Relaxed crystal structures

Ti3O4F (Immm), relaxed in r2SCAN:
{"group": "Immm", "cell": {"a": 2.921, "b": 3.937, "c": 14.861}, "sites": [["Ti", "2a", 0, 0, 0], ["Ti", "4i", 0, 0, 0.1888], ["O", "4j", 0.5, 0, 0.0953], ["O", "4j", 0.5, 0, 0.2892], ["F", "2d", 0.5, 0, 0.5]]}

Ti4O5F (C2), relaxed in r2SCAN:
{"group": "C2", "cell": {"a": 9.916, "b": 5.16, "c": 5.337, "beta": 129.38}, "sites": [["Ti", "4c", 0.0861, 0, 0.8561], ["Ti", "4c", 0.4035, 0.0776, 0.5677], ["F", "2a", 0, 0.357, 0], ["O", "4c", 0.1541, 0.9028, 0.3048], ["O", "2b", 0, 0.2408, 0.5], ["O", "4c", 0.324, 0.1595, 0.1311]]}

Ti4ON4 (I4/m), relaxed in PBEsol:
{"group": "I4/m", "cell": {"a": 6.564, "c": 4.115}, "sites": [["Ti", "8h", 0.3907, 0.2007, 0], ["N", "8h", 0.1013, 0.3084, 0], ["O", "2b", 0, 0, 0.5]]}

Ti2O2N (Immm), relaxed in r2SCAN:
{"group": "Immm", "cell": {"a": 2.916, "b": 3.797, "c": 9.641}, "sites": [["Ti", "4i", 0, 0, 0.1416], ["N", "2b", 0, 0.5, 0.5], ["O", "4j", 0.5, 0, 0.3036]]}

Ti5O3N4 (C2/m), relaxed in PBEsol:
{"group": "C2/m", "cell": {"a": 9.757, "b": 3.916, "c": 6.564, "beta": 98.08}, "sites": [["Ti", "2a", 0, 0, 0], ["Ti", "4i", 0.742, 0, 0.1545], ["Ti", "4i", 0.1242, 0, 0.4222], ["O", "2b", 0, 0.5, 0], ["O", "4i", 0.6684, 0, 0.4254], ["N", "4i", 0.2001, 0, 0.1353], ["N", "4i", 0.9325, 0, 0.2919]]}

Ti3O2N2 (Pmmm), relaxed in r2SCAN:
{"group": "Pmmm", "cell": {"a": 2.956, "b": 4.083, "c": 5.979}, "sites": [["Ti", "2q", 0, 0, 0.2281], ["Ti", "1h", 0.5, 0.5, 0.5], ["O", "2r", 0, 0.5, 0.2727], ["N", "1b", 0.5, 0, 0], ["N", "1d", 0.5, 0, 0.5]]}

Ti2O2N (C2/c), relaxed in r2SCAN:
{"group": "C2/c", "cell": {"a": 9.537, "b": 5.205, "c": 5.536, "beta": 131.06}, "sites": [["Ti", "8f", 0.091, 0.7644, 0.6291], ["O", "8f", 0.1544, 0.593, 0.0618], ["N", "4e", 0, 0.9538, 0.25]]}

Ti2O2N (C2/m), relaxed in PBEsol:
{"group": "C2/m", "cell": {"a": 9.389, "b": 4.011, "c": 5.917, "beta": 110.63}, "sites": [["Ti", "4i", 0.9793, 0, 0.2347], ["Ti", "4i", 0.6879, 0, 0.6056], ["O", "4i", 0.1513, 0, 0.0954], ["O", "4i", 0.4905, 0, 0.2703], ["N", "4i", 0.161, 0, 0.5728]]}

Ti2O2N (Pmmn), relaxed in r2SCAN:
{"group": "Pmmn", "origin": 2, "cell": {"a": 8.985, "b": 4.002, "c": 5.836}, "sites": [["Ti", "2a", 0.25, 0.25, 0.885], ["Ti", "2a", 0.25, 0.25, 0.373], ["Ti", "4f", 0.9386, 0.25, 0.3497], ["O", "2b", 0.25, 0.75, 0.419], ["O", "2b", 0.25, 0.75, 0.8675], ["O", "4f", 0.097, 0.25, 0.1337], ["N", "4f", 0.0892, 0.25, 0.6209]]}

Ti2O2N (C2/c), relaxed in r2SCAN:
{"group": "C2/c", "cell": {"a": 5.236, "b": 8.575, "c": 5.056, "beta": 110.01}, "sites": [["Ti", "4e", 0, 0.3971, 0.25], ["Ti", "4e", 0, 0.7689, 0.25], ["O", "8f", 0.2809, 0.0925, 0.0054], ["N", "4d", 0.25, 0.25, 0.5]]}
